Relaxed structures from a DFT study of these cases:
- a 2-atom Sn cluster on bare cubic TaN(100), distorted
- a single Sn adatom on bare cubic TaN(100), distorted
- a 3-atom Sn cluster on bare cubic TaN(100), distorted
- a 4-atom Sn cluster on bare cubic TaN(100), distorted
- a 5-atom Sn cluster on bare cubic TaN(100), distorted
- a 6-atom Sn cluster on bare cubic TaN(100), distorted

They can include metastable forms and reference structures, such as a clean host or a free molecule. Learned potentials proposed many of the starting structures, and made any amorphous part.

A slab (N48SnTa48), relaxed in PBEsol with the first 32 atoms held:
97
Lattice="12.4087 0 0 0 12.4087 0 0 0 23.4" pbc="T T F"
N 0 0 2
N 3.102 0 2
N 6.204 0 2
N 9.307 0 2
Ta 1.551 1.551 2
Ta 4.653 1.551 2
Ta 7.755 1.551 2
Ta 10.858 1.551 2
N 0 3.102 2
N 3.102 3.102 2
N 6.204 3.102 2
N 9.307 3.102 2
Ta 1.551 4.653 2
Ta 4.653 4.653 2
Ta 7.755 4.653 2
Ta 10.858 4.653 2
N 0 6.204 2
N 3.102 6.204 2
N 6.204 6.204 2
N 9.307 6.204 2
Ta 1.551 7.755 2
Ta 4.653 7.755 2
Ta 7.755 7.755 2
Ta 10.858 7.755 2
N 0 9.306 2
N 3.102 9.306 2
N 6.204 9.306 2
N 9.307 9.306 2
Ta 1.551 10.858 2
Ta 4.653 10.858 2
Ta 7.755 10.858 2
Ta 10.858 10.858 2
Ta 0.16 0 4.13
N 4.681 1.38 4.121
N 10.879 1.377 4.128
N 1.553 1.722 4.117
N 7.747 1.723 4.113
Ta 6.056 3.107 4.143
Ta 12.264 3.107 4.146
N 1.556 4.484 4.128
N 7.754 4.484 4.112
N 4.67 4.83 4.117
N 10.877 4.816 4.132
Ta 0.168 6.203 4.087
Ta 6.374 6.204 4.134
N 4.669 7.578 4.117
N 10.877 7.591 4.133
N 1.555 7.924 4.126
N 7.753 7.924 4.112
Ta 6.056 9.301 4.143
Ta 12.264 9.3 4.145
N 1.552 10.686 4.117
N 7.747 10.684 4.113
N 4.681 11.027 4.12
N 10.88 11.031 4.127
Ta 6.384 12.407 4.134
Ta 3.001 0 4.202
Ta 9.194 -0.001 4.189
Ta 3.224 3.109 4.218
Ta 9.426 3.101 4.211
Ta 2.976 6.204 4.227
Ta 9.206 6.204 4.201
Ta 3.224 9.299 4.217
Ta 9.426 9.306 4.21
Ta 1.628 1.506 6.198
Ta 4.58 1.58 6.21
Ta 7.831 1.567 6.203
Ta 10.772 1.605 6.213
Ta 4.6 4.604 6.205
Ta 7.83 4.624 6.198
N 12.375 6.203 6.19
Ta 4.601 7.801 6.204
Ta 7.829 7.783 6.198
Ta 4.58 10.826 6.21
Ta 7.83 10.838 6.203
Ta 10.772 10.8 6.213
Ta 1.629 10.901 6.198
Ta 10.771 4.551 6.273
Ta 1.66 4.693 6.28
Ta 1.661 7.713 6.279
Ta 10.771 7.853 6.274
N 0.009 3.071 6.365
N 6.192 3.09 6.436
N 6.244 6.203 6.368
N 0.009 9.335 6.363
N 6.192 9.316 6.437
N 0.003 12.407 6.367
N 6.226 12.407 6.373
N 9.303 6.203 6.492
N 3.147 -0.001 6.613
N 3.077 3.097 6.619
N 3.209 6.203 6.565
N 3.077 9.308 6.618
N 9.32 12.407 6.565
N 9.268 3.082 6.692
N 9.268 9.322 6.692
Sn 12.383 6.203 8.417

A slab (N48SnTa48, net moment 0.2 μB), relaxed in r2SCAN+rVV10 with the first 32 atoms held:
97
Lattice="12.4087 0 0 0 12.4087 0 0 0 23.4" pbc="T T F"
N 0 0 2
N 3.102 0 2
N 6.204 0 2
N 9.307 0 2
Ta 1.551 1.551 2
Ta 4.653 1.551 2
Ta 7.755 1.551 2
Ta 10.858 1.551 2
N 0 3.102 2
N 3.102 3.102 2
N 6.204 3.102 2
N 9.307 3.102 2
Ta 1.551 4.653 2
Ta 4.653 4.653 2
Ta 7.755 4.653 2
Ta 10.858 4.653 2
N 0 6.204 2
N 3.102 6.204 2
N 6.204 6.204 2
N 9.307 6.204 2
Ta 1.551 7.755 2
Ta 4.653 7.755 2
Ta 7.755 7.755 2
Ta 10.858 7.755 2
N 0 9.306 2
N 3.102 9.306 2
N 6.204 9.306 2
N 9.307 9.306 2
Ta 1.551 10.858 2
Ta 4.653 10.858 2
Ta 7.755 10.858 2
Ta 10.858 10.858 2
Ta 0.155 0.018 4.117
Ta 6.425 0.011 4.139
N 4.7 1.379 4.134
N 1.559 1.739 4.134
N 7.724 1.752 4.106
Ta 6.013 3.127 4.136
Ta 12.26 3.107 4.128
N 1.553 4.495 4.15
N 7.736 4.48 4.129
N 10.876 4.827 4.141
N 4.67 4.866 4.114
Ta 0.166 6.22 4.079
Ta 6.412 6.211 4.14
N 4.68 7.573 4.143
N 10.875 7.601 4.144
N 7.723 7.949 4.107
Ta 6.008 9.315 4.136
Ta 12.259 9.314 4.127
N 7.723 10.679 4.127
N 10.875 11.046 4.139
N 4.691 11.06 4.109
Ta 3.008 0.013 4.249
Ta 9.177 0.008 4.202
N 10.869 1.384 4.156
Ta 3.243 3.119 4.234
Ta 9.412 3.111 4.248
Ta 9.187 6.214 4.208
N 1.551 7.942 4.156
Ta 3.236 9.308 4.238
Ta 9.404 9.315 4.239
N 1.551 10.703 4.153
Ta 2.972 6.219 4.279
Ta 1.659 1.457 6.224
Ta 4.561 1.54 6.226
Ta 7.863 1.589 6.212
Ta 10.757 1.638 6.239
Ta 4.591 4.62 6.205
Ta 7.862 4.59 6.221
N 12.353 6.209 6.186
Ta 4.59 7.786 6.224
Ta 7.873 7.811 6.209
Ta 7.855 10.799 6.228
Ta 10.738 10.764 6.233
Ta 1.653 10.949 6.236
Ta 4.559 10.862 6.21
N 0.006 3.074 6.332
Ta 10.752 4.532 6.292
Ta 1.679 4.756 6.321
N 6.26 6.207 6.349
Ta 1.681 7.65 6.328
Ta 10.756 7.88 6.296
N -0.001 9.345 6.336
N 0 0.005 6.353
N 6.236 -0.001 6.357
N 6.18 3.091 6.415
N 6.18 9.318 6.416
N 9.308 6.202 6.506
N 3.06 3.108 6.611
N 3.055 9.304 6.615
N 9.328 12.406 6.575
N 3.259 6.202 6.672
N 9.266 3.079 6.83
N 3.165 12.407 6.76
N 9.266 9.32 6.854
Sn 12.366 6.205 8.424

A slab (N48SnTa48), relaxed in RPBE with the first 32 atoms held:
97
Lattice="12.4087 0 0 0 12.4087 0 0 0 23.4" pbc="T T F"
N 0 0 2
N 3.102 0 2
N 6.204 0 2
N 9.307 0 2
Ta 1.551 1.551 2
Ta 4.653 1.551 2
Ta 7.755 1.551 2
Ta 10.858 1.551 2
N 0 3.102 2
N 3.102 3.102 2
N 6.204 3.102 2
N 9.307 3.102 2
Ta 1.551 4.653 2
Ta 4.653 4.653 2
Ta 7.755 4.653 2
Ta 10.858 4.653 2
N 0 6.204 2
N 3.102 6.204 2
N 6.204 6.204 2
N 9.307 6.204 2
Ta 1.551 7.755 2
Ta 4.653 7.755 2
Ta 7.755 7.755 2
Ta 10.858 7.755 2
N 0 9.306 2
N 3.102 9.306 2
N 6.204 9.306 2
N 9.307 9.306 2
Ta 1.551 10.858 2
Ta 4.653 10.858 2
Ta 7.755 10.858 2
Ta 10.858 10.858 2
Ta 0.146 6.204 4.131
Ta 0.145 -0.001 4.172
Ta 6.383 0 4.193
Ta 9.197 -0.001 4.246
N 4.682 1.385 4.174
N 10.875 1.391 4.185
N 1.55 1.711 4.172
N 7.737 1.717 4.157
Ta 6.052 3.109 4.191
Ta 12.276 3.111 4.191
N 1.554 4.494 4.175
N 7.742 4.495 4.155
N 4.654 4.827 4.168
N 10.872 4.807 4.189
Ta 6.362 6.204 4.186
N 4.654 7.581 4.168
N 10.872 7.601 4.189
N 1.554 7.914 4.176
N 7.742 7.912 4.155
Ta 6.052 9.298 4.19
Ta 12.276 9.297 4.191
N 1.551 10.697 4.172
N 7.737 10.69 4.157
N 4.682 11.023 4.174
N 10.875 11.017 4.184
Ta 3.013 0 4.27
Ta 3.216 3.105 4.294
Ta 9.398 3.103 4.279
Ta 2.97 6.204 4.318
Ta 9.208 6.204 4.262
Ta 3.216 9.303 4.294
Ta 9.398 9.306 4.278
Ta 1.638 1.494 6.307
Ta 4.57 1.562 6.32
Ta 7.839 1.602 6.312
Ta 10.751 1.624 6.321
Ta 4.599 4.606 6.307
Ta 7.84 4.581 6.302
N 12.361 6.204 6.282
Ta 4.598 7.802 6.307
Ta 7.84 7.827 6.302
Ta 4.57 10.847 6.32
Ta 7.84 10.806 6.312
Ta 10.75 10.784 6.321
Ta 1.638 10.915 6.307
N 12.404 0 6.448
Ta 10.75 4.543 6.388
Ta 1.651 4.7 6.395
N 6.243 6.204 6.437
Ta 1.65 7.708 6.395
Ta 10.751 7.866 6.389
N 6.229 -0.001 6.454
N 0.007 3.07 6.451
N 0.008 9.338 6.451
N 6.182 3.087 6.559
N 9.287 6.204 6.597
N 6.181 9.321 6.559
N 9.315 0 6.687
N 3.215 6.204 6.722
N 3.141 0 6.84
N 3.072 3.098 6.779
N 3.072 9.31 6.779
N 9.272 3.081 6.972
N 9.272 9.327 6.972
Sn 12.381 6.204 8.592

A slab (N48Sn2Ta48), relaxed in PBEsol with the first 32 atoms held:
98
Lattice="12.4087 0 0 0 12.4087 0 0 0 23.4" pbc="T T F"
N 0 0 2
N 3.102 0 2
N 6.204 0 2
N 9.307 0 2
Ta 1.551 1.551 2
Ta 4.653 1.551 2
Ta 7.755 1.551 2
Ta 10.858 1.551 2
N 0 3.102 2
N 3.102 3.102 2
N 6.204 3.102 2
N 9.307 3.102 2
Ta 1.551 4.653 2
Ta 4.653 4.653 2
Ta 7.755 4.653 2
Ta 10.858 4.653 2
N 0 6.204 2
N 3.102 6.204 2
N 6.204 6.204 2
N 9.307 6.204 2
Ta 1.551 7.755 2
Ta 4.653 7.755 2
Ta 7.755 7.755 2
Ta 10.858 7.755 2
N 0 9.306 2
N 3.102 9.306 2
N 6.204 9.306 2
N 9.307 9.306 2
Ta 1.551 10.858 2
Ta 4.653 10.858 2
Ta 7.755 10.858 2
Ta 10.858 10.858 2
Ta 0.163 0.002 4.143
Ta 6.354 0 4.112
N 4.654 1.394 4.13
N 10.865 1.375 4.11
N 1.544 1.726 4.11
N 7.755 1.708 4.129
Ta 6.055 3.102 4.112
Ta 12.246 3.099 4.144
N 1.537 4.477 4.11
N 7.749 4.493 4.126
N 4.662 4.821 4.122
N 10.873 4.823 4.114
Ta 0.164 6.204 4.147
Ta 6.346 6.202 4.148
N 4.658 7.586 4.125
N 10.876 7.585 4.113
N 1.532 7.925 4.113
N 7.751 7.925 4.125
Ta 6.063 9.309 4.148
Ta 12.245 9.306 4.147
N 1.536 10.687 4.114
N 7.747 10.689 4.122
N 4.66 11.017 4.126
N 10.872 11.033 4.11
Ta 2.986 0 4.196
Ta 3.232 3.107 4.214
Ta 9.423 3.102 4.196
Ta 2.982 6.2 4.197
Ta 9.197 6.205 4.2
Ta 3.211 9.305 4.2
Ta 9.427 9.31 4.197
Ta 9.176 12.403 4.214
N 6.156 0.011 6.245
Ta 1.596 1.552 6.192
Ta 10.813 1.552 6.192
N 6.253 3.091 6.246
Ta 1.587 4.661 6.197
Ta 10.791 4.688 6.204
Ta 7.835 7.694 6.213
Ta 10.792 7.737 6.209
Ta 1.617 7.776 6.209
Ta 4.574 7.817 6.214
Ta 1.619 10.82 6.204
Ta 10.822 10.848 6.197
Ta 7.885 1.46 6.293
Ta 4.523 1.642 6.293
Ta 4.539 4.58 6.271
Ta 7.855 4.756 6.253
Ta 4.554 10.754 6.253
Ta 7.87 10.93 6.271
N 12.376 3.114 6.414
N 0.017 6.216 6.427
N 6.194 6.213 6.371
N 6.214 9.298 6.372
N 12.392 9.294 6.428
N 0.033 12.397 6.412
N 9.32 3.108 6.51
N 3.088 12.402 6.509
N 2.988 3.117 6.614
N 3.115 6.201 6.562
N 9.294 9.309 6.563
N 9.421 12.393 6.613
N 9.348 6.225 6.693
N 3.061 9.286 6.697
Sn 6.188 0.004 8.527
Sn 6.221 3.098 8.528

A slab (N48Sn2Ta48), relaxed in PBEsol with the first 32 atoms held:
98
Lattice="12.4087 0 0 0 12.4087 0 0 0 23.4" pbc="T T F"
N 0 0 2
N 3.102 0 2
N 6.204 0 2
N 9.307 0 2
Ta 1.551 1.551 2
Ta 4.653 1.551 2
Ta 7.755 1.551 2
Ta 10.858 1.551 2
N 0 3.102 2
N 3.102 3.102 2
N 6.204 3.102 2
N 9.307 3.102 2
Ta 1.551 4.653 2
Ta 4.653 4.653 2
Ta 7.755 4.653 2
Ta 10.858 4.653 2
N 0 6.204 2
N 3.102 6.204 2
N 6.204 6.204 2
N 9.307 6.204 2
Ta 1.551 7.755 2
Ta 4.653 7.755 2
Ta 7.755 7.755 2
Ta 10.858 7.755 2
N 0 9.306 2
N 3.102 9.306 2
N 6.204 9.306 2
N 9.307 9.306 2
Ta 1.551 10.858 2
Ta 4.653 10.858 2
Ta 7.755 10.858 2
Ta 10.858 10.858 2
Ta 9.16 0.002 4.144
N 4.636 1.38 4.115
N 10.844 1.382 4.126
N 1.57 1.728 4.112
N 7.762 1.714 4.125
Ta 3.268 3.105 4.139
Ta 9.463 3.103 4.108
N 1.559 4.475 4.108
N 7.757 4.496 4.131
N 4.645 4.83 4.108
N 10.856 4.81 4.13
Ta 2.936 6.2 4.139
Ta 9.15 6.202 4.109
N 4.634 7.577 4.112
N 10.85 7.592 4.125
N 1.568 7.926 4.115
N 7.769 7.923 4.125
Ta 3.268 9.307 4.14
Ta 9.453 9.304 4.144
N 1.567 10.687 4.115
N 7.759 10.684 4.126
N 4.637 11.027 4.115
N 10.853 11.03 4.126
Ta 2.936 12.407 4.14
Ta 0.117 0.007 4.203
Ta 6.312 0 4.21
Ta 6.088 3.104 4.199
Ta 12.28 3.095 4.219
Ta 0.116 6.202 4.199
Ta 6.333 6.21 4.218
Ta 6.086 9.298 4.203
Ta 12.301 9.306 4.21
Ta 1.515 1.532 6.196
Ta 4.727 1.521 6.202
N 9.258 3.115 6.239
Ta 4.7 4.648 6.188
Ta 1.505 4.657 6.188
N 9.356 6.191 6.239
Ta 1.478 7.785 6.201
Ta 4.689 7.774 6.196
Ta 1.482 10.85 6.207
Ta 10.935 10.801 6.213
Ta 4.722 10.865 6.207
Ta 7.678 10.913 6.213
Ta 7.66 1.443 6.25
Ta 10.98 1.621 6.276
Ta 10.996 4.559 6.291
Ta 7.617 4.747 6.292
Ta 7.633 7.684 6.275
Ta 10.953 7.863 6.25
N 3.14 3.088 6.407
N 3.065 6.218 6.407
N 3.119 9.319 6.425
N 9.297 9.313 6.366
N 3.085 12.396 6.425
N 9.316 12.4 6.365
N 6.194 3.096 6.509
N 0.01 6.21 6.508
N 12.396 0.003 6.578
N 0.125 3.084 6.604
N 6.079 6.221 6.604
N 6.217 9.302 6.577
N 0.043 9.33 6.679
N 6.162 12.384 6.679
Sn 9.307 3.099 8.516
Sn 9.305 6.202 8.515

A slab (N48Sn2Ta48, net moment 0.3 μB), relaxed in r2SCAN+rVV10 with the first 32 atoms held:
98
Lattice="12.4087 0 0 0 12.4087 0 0 0 23.4" pbc="T T F"
N 0 0 2
N 3.102 0 2
N 6.204 0 2
N 9.307 0 2
Ta 1.551 1.551 2
Ta 4.653 1.551 2
Ta 7.755 1.551 2
Ta 10.858 1.551 2
N 0 3.102 2
N 3.102 3.102 2
N 6.204 3.102 2
N 9.307 3.102 2
Ta 1.551 4.653 2
Ta 4.653 4.653 2
Ta 7.755 4.653 2
Ta 10.858 4.653 2
N 0 6.204 2
N 3.102 6.204 2
N 6.204 6.204 2
N 9.307 6.204 2
Ta 1.551 7.755 2
Ta 4.653 7.755 2
Ta 7.755 7.755 2
Ta 10.858 7.755 2
N 0 9.306 2
N 3.102 9.306 2
N 6.204 9.306 2
N 9.307 9.306 2
Ta 1.551 10.858 2
Ta 4.653 10.858 2
Ta 7.755 10.858 2
Ta 10.858 10.858 2
Ta 2.886 0.012 4.145
Ta 9.151 0.014 4.132
N 4.596 1.384 4.12
N 10.845 1.381 4.141
N 7.752 1.722 4.143
N 1.568 1.755 4.11
Ta 3.291 3.131 4.141
Ta 9.451 3.099 4.103
N 1.552 4.457 4.122
N 7.749 4.506 4.133
N 10.859 4.809 4.139
N 4.654 4.857 4.097
Ta 2.91 6.183 4.143
Ta 9.159 6.21 4.102
N 4.632 7.558 4.129
N 10.862 7.593 4.136
N 1.606 7.928 4.107
N 7.772 7.935 4.149
Ta 3.318 9.302 4.147
Ta 9.46 9.3 4.131
N 1.608 10.673 4.108
N 4.598 11.049 4.102
N 10.844 11.032 4.149
Ta 0.126 0.003 4.212
Ta 6.288 0.007 4.226
Ta 6.066 3.106 4.207
Ta 0.138 6.201 4.204
Ta 6.078 9.306 4.215
Ta 12.326 9.309 4.227
N 7.767 10.692 4.152
Ta 12.268 3.096 4.271
Ta 6.345 6.225 4.269
Ta 1.508 1.535 6.201
Ta 4.776 1.457 6.223
N 9.231 3.113 6.238
Ta 4.714 4.628 6.186
Ta 1.49 4.666 6.201
N 9.378 6.2 6.238
Ta 1.422 7.848 6.217
Ta 4.691 7.76 6.211
Ta 1.44 10.789 6.225
Ta 10.978 10.767 6.247
Ta 4.763 10.916 6.219
Ta 7.638 10.945 6.246
Ta 7.626 1.403 6.283
Ta 10.989 1.683 6.316
Ta 11.002 4.531 6.321
Ta 7.61 4.775 6.316
Ta 7.617 7.626 6.318
Ta 10.982 7.904 6.278
N 9.314 9.323 6.348
N 9.299 12.396 6.346
N 3.149 3.078 6.387
N 3.053 6.226 6.385
N 3.119 9.322 6.397
N 3.081 12.39 6.395
N 6.203 3.093 6.52
N 0 6.211 6.517
N 12.38 0.016 6.573
N 6.231 9.288 6.577
N 0.168 3.092 6.685
N 6.033 6.207 6.682
N 0.035 9.333 6.92
N 6.164 12.377 6.911
Sn 9.329 3.106 8.523
Sn 9.282 6.2 8.522

A slab (N48Sn2Ta48, net moment 0.1 μB), relaxed in RPBE with the first 32 atoms held:
98
Lattice="12.4087 0 0 0 12.4087 0 0 0 23.4" pbc="T T F"
N 0 0 2
N 3.102 0 2
N 6.204 0 2
N 9.307 0 2
Ta 1.551 1.551 2
Ta 4.653 1.551 2
Ta 7.755 1.551 2
Ta 10.858 1.551 2
N 0 3.102 2
N 3.102 3.102 2
N 6.204 3.102 2
N 9.307 3.102 2
Ta 1.551 4.653 2
Ta 4.653 4.653 2
Ta 7.755 4.653 2
Ta 10.858 4.653 2
N 0 6.204 2
N 3.102 6.204 2
N 6.204 6.204 2
N 9.307 6.204 2
Ta 1.551 7.755 2
Ta 4.653 7.755 2
Ta 7.755 7.755 2
Ta 10.858 7.755 2
N 0 9.306 2
N 3.102 9.306 2
N 6.204 9.306 2
N 9.307 9.306 2
Ta 1.551 10.858 2
Ta 4.653 10.858 2
Ta 7.755 10.858 2
Ta 10.858 10.858 2
Ta 2.924 0.004 4.194
Ta 9.178 0.019 4.186
N 4.619 1.394 4.165
N 10.854 1.395 4.177
N 1.558 1.731 4.161
N 7.752 1.705 4.188
Ta 3.265 3.116 4.184
Ta 9.435 3.095 4.153
N 1.547 4.474 4.157
N 7.757 4.515 4.172
N 4.658 4.832 4.157
N 10.856 4.79 4.173
Ta 2.939 6.189 4.184
Ta 9.179 6.21 4.153
N 4.647 7.575 4.161
N 10.861 7.602 4.19
N 1.586 7.911 4.165
N 7.76 7.911 4.18
Ta 3.28 9.302 4.194
Ta 9.435 9.286 4.186
N 1.586 10.687 4.156
N 7.768 10.707 4.184
N 4.619 11.027 4.156
N 10.845 11.007 4.184
Ta 0.113 -0.001 4.261
Ta 6.284 0.005 4.273
Ta 6.09 3.105 4.262
Ta 12.28 3.092 4.328
Ta 0.115 6.2 4.26
Ta 6.334 6.213 4.328
Ta 6.091 9.306 4.261
Ta 12.329 9.301 4.273
Ta 1.506 1.546 6.296
Ta 4.75 1.468 6.312
N 9.24 3.106 6.339
Ta 1.495 4.65 6.285
Ta 4.709 4.655 6.285
N 9.372 6.198 6.338
Ta 1.454 7.839 6.311
Ta 4.698 7.76 6.296
Ta 1.459 10.802 6.316
Ta 10.962 10.772 6.327
Ta 4.745 10.912 6.316
Ta 7.651 10.942 6.326
Ta 7.638 1.43 6.375
Ta 10.961 1.652 6.405
Ta 10.968 4.554 6.417
Ta 7.645 4.752 6.418
Ta 7.651 7.655 6.403
Ta 10.976 7.876 6.374
N 3.145 3.085 6.491
N 3.059 6.22 6.49
N 3.13 9.322 6.521
N 9.298 9.316 6.451
N 3.073 12.393 6.52
N 9.315 12.398 6.45
N 6.192 3.093 6.63
N 0.014 6.213 6.628
N 12.389 0.007 6.69
N 6.223 9.299 6.692
N 0.126 3.092 6.798
N 6.078 6.214 6.795
N 0.033 9.331 6.998
N 6.171 12.384 6.997
Sn 9.336 3.111 8.762
Sn 9.288 6.184 8.759

A slab (N48Sn3Ta48), relaxed in PBEsol with the first 32 atoms held:
99
Lattice="12.4087 0 0 0 12.4087 0 0 0 23.4" pbc="T T F"
N 0 0 2
N 3.102 0 2
N 6.204 0 2
N 9.307 0 2
Ta 1.551 1.551 2
Ta 4.653 1.551 2
Ta 7.755 1.551 2
Ta 10.858 1.551 2
N 0 3.102 2
N 3.102 3.102 2
N 6.204 3.102 2
N 9.307 3.102 2
Ta 1.551 4.653 2
Ta 4.653 4.653 2
Ta 7.755 4.653 2
Ta 10.858 4.653 2
N 0 6.204 2
N 3.102 6.204 2
N 6.204 6.204 2
N 9.307 6.204 2
Ta 1.551 7.755 2
Ta 4.653 7.755 2
Ta 7.755 7.755 2
Ta 10.858 7.755 2
N 0 9.306 2
N 3.102 9.306 2
N 6.204 9.306 2
N 9.307 9.306 2
Ta 1.551 10.858 2
Ta 4.653 10.858 2
Ta 7.755 10.858 2
Ta 10.858 10.858 2
N 4.631 1.376 4.082
N 10.844 1.387 4.121
N 1.55 1.725 4.117
N 7.764 1.716 4.104
Ta 3.267 3.102 4.137
Ta 6.037 3.093 4.128
Ta 9.453 3.105 4.146
N 1.548 4.482 4.123
N 7.748 4.475 4.1
N 4.635 4.813 4.116
N 10.845 4.825 4.115
Ta 2.928 6.192 4.099
N 4.629 7.583 4.117
N 10.839 7.583 4.114
N 1.563 7.923 4.13
N 7.764 7.921 4.118
Ta 3.256 9.305 4.141
Ta 9.459 9.314 4.134
N 1.556 10.689 4.121
N 7.752 10.691 4.123
N 4.644 11.029 4.116
N 10.858 11.027 4.113
Ta 0.118 0.009 4.211
Ta 2.949 0.01 4.156
Ta 6.315 0.02 4.233
Ta 12.288 3.105 4.212
Ta 0.128 6.205 4.225
Ta 6.305 6.184 4.218
Ta 9.15 6.194 4.154
Ta 6.078 9.302 4.21
Ta 12.292 9.298 4.2
Ta 9.156 12.407 4.152
Ta 7.732 1.443 6.244
Ta 1.475 1.455 6.246
Ta 10.935 1.538 6.208
Ta 10.9 4.642 6.195
Ta 7.704 4.742 6.243
N 3.119 6.206 6.243
Ta 7.699 7.75 6.202
Ta 4.726 7.839 6.236
Ta 10.887 7.776 6.199
Ta 4.717 10.837 6.199
Ta 1.478 10.906 6.213
Ta 7.704 10.869 6.21
Ta 10.912 10.86 6.206
Ta 4.741 1.53 6.272
N 3.093 3.119 6.285
N 6.287 3.066 6.303
Ta 1.407 4.747 6.28
Ta 4.78 4.651 6.342
Ta 1.424 7.699 6.266
N 9.33 3.089 6.368
N 9.29 6.225 6.447
N 3.096 9.318 6.372
N 9.313 9.315 6.427
N 3.103 12.383 6.408
N 0.014 3.098 6.537
N 6.2 6.269 6.524
N 9.317 12.388 6.461
N 12.291 6.226 6.608
N 0.009 9.308 6.582
N 6.239 9.325 6.613
N 6.192 12.366 6.594
N 12.374 12.388 6.662
Sn 3.132 6.159 8.533
Sn 6.272 3.142 8.638
Sn 3.223 3.047 8.652

A slab (N48Sn3Ta48), relaxed in PBEsol with the first 32 atoms held:
99
Lattice="12.4087 0 0 0 12.4087 0 0 0 23.4" pbc="T T F"
N 0 0 2
N 3.102 0 2
N 6.204 0 2
N 9.307 0 2
Ta 1.551 1.551 2
Ta 4.653 1.551 2
Ta 7.755 1.551 2
Ta 10.858 1.551 2
N 0 3.102 2
N 3.102 3.102 2
N 6.204 3.102 2
N 9.307 3.102 2
Ta 1.551 4.653 2
Ta 4.653 4.653 2
Ta 7.755 4.653 2
Ta 10.858 4.653 2
N 0 6.204 2
N 3.102 6.204 2
N 6.204 6.204 2
N 9.307 6.204 2
Ta 1.551 7.755 2
Ta 4.653 7.755 2
Ta 7.755 7.755 2
Ta 10.858 7.755 2
N 0 9.306 2
N 3.102 9.306 2
N 6.204 9.306 2
N 9.307 9.306 2
Ta 1.551 10.858 2
Ta 4.653 10.858 2
Ta 7.755 10.858 2
Ta 10.858 10.858 2
Ta 2.949 -0.001 4.143
N 4.649 1.382 4.113
N 10.868 1.382 4.125
N 1.575 1.727 4.115
N 7.768 1.714 4.13
Ta 3.28 3.103 4.134
Ta 9.47 3.102 4.1
N 1.571 4.478 4.113
N 7.776 4.493 4.132
N 4.652 4.831 4.107
N 10.87 4.812 4.128
Ta 2.949 6.204 4.146
Ta 9.162 6.203 4.136
N 4.652 7.577 4.107
N 10.87 7.596 4.128
N 1.571 7.93 4.113
N 7.777 7.915 4.132
Ta 3.28 9.304 4.133
Ta 9.47 9.306 4.1
N 1.575 10.681 4.115
N 7.768 10.694 4.13
N 4.649 11.025 4.113
N 10.869 11.026 4.126
Ta 0.123 -0.001 4.215
Ta 6.327 -0.001 4.213
Ta 9.171 -0.001 4.154
Ta 6.103 3.106 4.189
Ta 12.281 3.099 4.218
Ta 0.123 6.204 4.21
Ta 6.348 6.204 4.215
Ta 6.103 9.301 4.189
Ta 12.281 9.309 4.217
Ta 1.521 1.532 6.199
Ta 4.725 1.509 6.199
N 9.261 3.112 6.219
Ta 1.509 4.657 6.192
Ta 4.694 4.662 6.185
Ta 4.695 7.745 6.185
Ta 1.509 7.751 6.192
N 9.26 9.296 6.219
Ta 1.521 10.876 6.199
Ta 4.725 10.899 6.199
N 9.33 0 6.344
Ta 7.676 1.451 6.263
Ta 10.97 1.611 6.274
Ta 10.982 4.55 6.298
Ta 7.635 4.747 6.301
N 9.365 6.203 6.287
Ta 7.635 7.66 6.302
Ta 10.983 7.858 6.3
Ta 10.969 10.796 6.275
Ta 7.676 10.957 6.264
N 3.142 3.09 6.403
N 3.075 6.204 6.445
N 3.143 9.318 6.403
N 3.095 -0.001 6.461
N 6.186 3.102 6.494
N 0.009 6.204 6.522
N 6.187 9.306 6.494
N 12.403 -0.001 6.584
N 0.123 3.083 6.594
N 6.086 6.204 6.623
N 0.123 9.326 6.594
N 6.164 0 6.709
Sn 9.28 3.024 8.481
Sn 9.28 9.388 8.481
Sn 9.308 6.207 8.64
